Monoclinic FrAsSe3 from first principles

The starting structure is a guess, made by putting other elements into another crystal's structure, with its cell estimated from like compounds, by learned potentials and a fit to DFT's volumes.

We optimised the atoms and lattice with plane-wave r2SCAN in VASP, keeping the symmetry. We then ran the hybrid HSE06 (VASP) on the result. For comparison we relaxed it with PBEsol (VASP).

Computing times, on virtual CPUs of a shared Intel Xeon server
Method | k-points | One run
r2SCAN (VASP) | 5×3×3 | 3.3 min on 2 CPUs
PBEsol (VASP) | 5×3×3 | 2.6 min on 1 CPU
rMS-RPBEl (VASP) | 5×3×3 | 5 min on 1 CPU
HSE06 (VASP) | 3×2×2 | 2.3 min on 12 CPUs
sX-LDA (VASP) | 3×2×2 | 3.5 min on 12 CPUs
One run is the wall time to compute the 10-atom cell from scratch, at fixed geometry with those k-points, plus any analysis of its bands, orbitals and charges, which differs between methods.

The crystal is monoclinic (P21). Its primitive cell in POSCAR format:
FrAsSe3
1.0
5.0475 0 0.0383
0 8.186 0
-1.5967 0 8.7424
As Se Fr
2 6 2
Direct
0.2815 0.0434 0.7572
0.7185 0.5434 0.2428
0.0893 0.4034 0.4131
0.9107 0.9034 0.5869
0.4154 0.6064 0.4331
0.5846 0.1064 0.5669
0.4834 0.8335 0.9007
0.5166 0.3335 0.0993
0.0645 0.9999 0.1895
0.9355 0.4999 0.8105

Fr has 8 Se at 3.73 to 4.11 Å; As has 3 Se at 2.27 to 2.52 Å.

At 0 K, PBEsol finds a vibration that is very soft or unstable.

Property | r2SCAN | HSE06 | PBEsol
Band gap (eV) | 1.71 | 2.22 | 1.31
Formation energy (eV/atom) | −0.598 | n/a | −0.456
Volume per atom (Å³) | 36.17 | n/a | 33.63
Bulk modulus (GPa) | n/a | n/a | 14
Harmonic-mean electron mass (m_e) | 0.735 | n/a | 0.674
Harmonic-mean hole mass (m_e) | 1.99 | n/a | 1.71

In r2SCAN the gap is nearly direct; the valence edge is mainly Se p; the conduction edge is mainly Se p and As p.